Relaxed structures: Fm-3m Rb2O(110) on I41/amd ScVO4(101)

2 cells of Rb2O(110) on 2 of ScVO4(101), with [001] along [010]; the film is strained by +1.0% and −3.8% in the plane and +2.9% along its normal. The learned potential PET-MAD placed the film on the substrate, for up to three pairs of terminations. DFT then relaxed up to 6 Å on each side of the interface, with the rest of the substrate held and the rest of the film rigid, and the same atoms of each slab alone.

The interface (80 O, 32 Rb, 16 Sc and 16 V atoms), relaxed in r2SCAN+rVV10:
144
Lattice="-4.0377 5.4402 0 -7.3299 -5.4402 0 0 0 50.4" pbc="T T F"
O -7.446 -3.023 7.268
O -9.096 -0.81 7.271
O -3.412 -0.81 7.271
O -5.799 2.417 7.268
Sc -6.025 -4.469 7.513
Sc -4.379 0.971 7.513
O -6.094 -0.301 7.782
O -0.411 -0.301 7.782
V -8.761 -2.283 8.036
V -3.078 -2.283 8.036
O -8.496 2.129 7.966
O -2.812 2.129 7.966
V -5.992 -0.227 9.428
V -0.309 -0.227 9.428
O -6.231 -4.625 9.519
O -4.585 0.815 9.519
O -8.622 -2.18 9.767
O -2.938 -2.18 9.767
O -5.814 -1.741 10.18
O -7.388 0.384 10.181
O -1.704 0.384 10.181
O -4.168 3.7 10.18
Sc -4.721 -3.502 10.493
Sc -3.075 1.938 10.493
Sc -7.65 -1.459 11.595
Sc -1.967 -1.459 11.595
O -6.631 -3.28 11.965
O -9.098 0.042 11.966
O -3.414 0.042 11.966
O -4.985 2.161 11.965
O -3.779 -2.805 12.195
O -2.133 2.635 12.195
V -6.429 -4.772 12.749
O -6.151 -0.347 12.683
O -0.468 -0.347 12.683
V -4.783 0.668 12.749
V -9.271 -2.663 13.884
V -3.587 -2.663 13.884
O -7.903 -1.647 13.95
O -2.219 -1.647 13.95
O -6.237 -4.629 14.437
O -4.591 0.811 14.437
O -4.955 -2.048 14.695
O -7.433 1.29 14.695
O -1.75 1.29 14.695
O -3.309 3.392 14.695
Sc -6.429 -0.553 15.019
Sc -0.746 -0.553 15.019
Sc -5.234 -3.884 16.154
Sc -3.587 1.556 16.154
O -6.707 -2.389 16.478
O -8.267 -0.288 16.478
O -2.583 -0.288 16.478
O -5.061 3.051 16.478
O -7.071 -5.248 16.736
O -5.425 0.192 16.736
O -3.76 -2.79 17.223
O -2.114 2.65 17.223
V -8.075 -1.775 17.289
V -2.392 -1.775 17.289
V -6.88 -5.106 18.424
V -5.234 0.334 18.424
O -5.511 -4.091 18.49
O -3.865 1.35 18.49
O -7.91 -1.649 18.985
O -6.263 3.784 18.986
O -5.05 -1.166 19.205
O -6.618 0.937 19.216
O -0.938 0.942 19.199
O -3.415 4.27 19.212
Sc -4.015 -2.98 19.615
Sc -2.367 2.461 19.633
Sc -6.898 -0.896 20.62
Sc -5.255 4.527 20.624
O -5.849 -2.698 21.026
O -8.322 0.621 21.049
O -2.638 0.615 21.049
O -4.206 2.73 21.074
O -8.638 -2.206 21.361
O -2.987 -2.214 21.358
O -7.086 -5.232 21.641
O -5.421 0.177 21.684
V -5.706 -4.221 21.786
V -4.049 1.196 21.824
V -8.598 -2.143 23.098
V -6.959 3.262 23.09
O -1.582 -1.172 23.448
O -5.593 -4.102 23.459
O -7.252 -1.154 23.494
O -3.906 1.263 23.502
O -9.955 -1.476 23.83
Sc -7.301 -5.365 23.906
O -8.399 -3.612 23.897
O -4.258 -1.542 23.9
O -6.687 1.79 23.862
Sc -5.608 0.024 23.985
Rb -8.419 0.282 25.693
Rb -4.614 2.801 25.676
O -7.229 -5.36 25.795
Rb -6.293 -2.677 25.758
Rb -2.692 -0.002 25.806
O -5.589 0.083 25.914
Rb -10.343 -1.066 28.235
Rb -8.173 -4.004 28.261
Rb -6.598 1.558 28.319
O -5.373 -3.876 28.439
Rb -4.6 -1.186 28.369
O -1.782 -1.198 28.465
O -9.252 -2.552 30.765
Rb -6.408 -2.552 30.763
Rb -8.431 0.176 30.763
O -5.587 0.168 30.765
Rb -2.743 0.168 30.763
Rb -4.766 2.896 30.763
Rb -8.244 -3.904 33.203
O -5.401 -3.912 33.204
Rb -10.26 -1.192 33.203
Rb -4.579 -1.184 33.203
O -1.736 -1.192 33.204
Rb -6.595 1.528 33.203
O -9.252 -2.552 35.644
Rb -6.408 -2.552 35.642
Rb -8.431 0.176 35.642
O -5.587 0.168 35.644
Rb -2.743 0.168 35.642
Rb -4.766 2.896 35.642
Rb -8.244 -3.904 38.082
O -5.401 -3.912 38.083
Rb -10.26 -1.192 38.081
Rb -4.579 -1.184 38.082
O -1.736 -1.192 38.083
Rb -6.595 1.528 38.081
Rb -6.415 -2.541 40.534
Rb -8.424 0.168 40.527
Rb -2.75 0.179 40.534
Rb -4.759 2.889 40.527
O -9.253 -2.549 40.723
O -5.588 0.171 40.723
O -5.406 -3.919 42.692
O -1.741 -1.199 42.692
Rb -8.186 -3.975 43.09
Rb -4.521 -1.255 43.09
Rb -10.302 -1.129 43.088
Rb -6.637 1.591 43.088

The strained slab of Fm-3m Rb2O(110) alone (16 O and 32 Rb atoms), relaxed in r2SCAN+rVV10:
48
Lattice="-4.0377 5.4402 0 -7.3299 -5.4402 0 0 0 30.72" pbc="T T F"
Rb -6.437 -2.495 6.742
Rb -8.368 0.108 6.741
Rb -2.772 0.226 6.742
Rb -4.704 2.828 6.741
O -9.237 -2.553 7.092
O -5.572 0.168 7.092
O -5.385 -3.91 9.084
O -1.72 -1.19 9.084
Rb -8.223 -3.917 9.268
Rb -10.251 -1.184 9.267
Rb -4.558 -1.197 9.268
Rb -6.586 1.536 9.267
O -9.24 -2.551 11.701
Rb -6.396 -2.551 11.7
Rb -8.418 0.177 11.7
O -5.575 0.169 11.701
Rb -2.731 0.169 11.7
Rb -4.753 2.897 11.7
Rb -8.232 -3.903 14.14
O -5.388 -3.911 14.141
Rb -10.247 -1.191 14.139
Rb -4.567 -1.183 14.14
O -1.723 -1.191 14.141
Rb -6.582 1.529 14.139
O -9.24 -2.551 16.58
Rb -6.396 -2.551 16.579
Rb -8.418 0.177 16.579
O -5.575 0.169 16.58
Rb -2.731 0.169 16.579
Rb -4.753 2.897 16.579
Rb -8.232 -3.903 19.019
O -5.388 -3.911 19.02
Rb -10.247 -1.191 19.018
Rb -4.567 -1.183 19.019
O -1.723 -1.191 19.02
Rb -6.582 1.529 19.018
Rb -6.402 -2.54 21.47
Rb -8.411 0.169 21.464
Rb -2.737 0.18 21.47
Rb -4.746 2.889 21.464
O -9.241 -2.549 21.66
O -5.576 0.171 21.66
O -5.393 -3.918 23.629
O -1.728 -1.198 23.629
Rb -8.173 -3.974 24.026
Rb -4.508 -1.254 24.026
Rb -10.289 -1.128 24.024
Rb -6.624 1.592 24.024
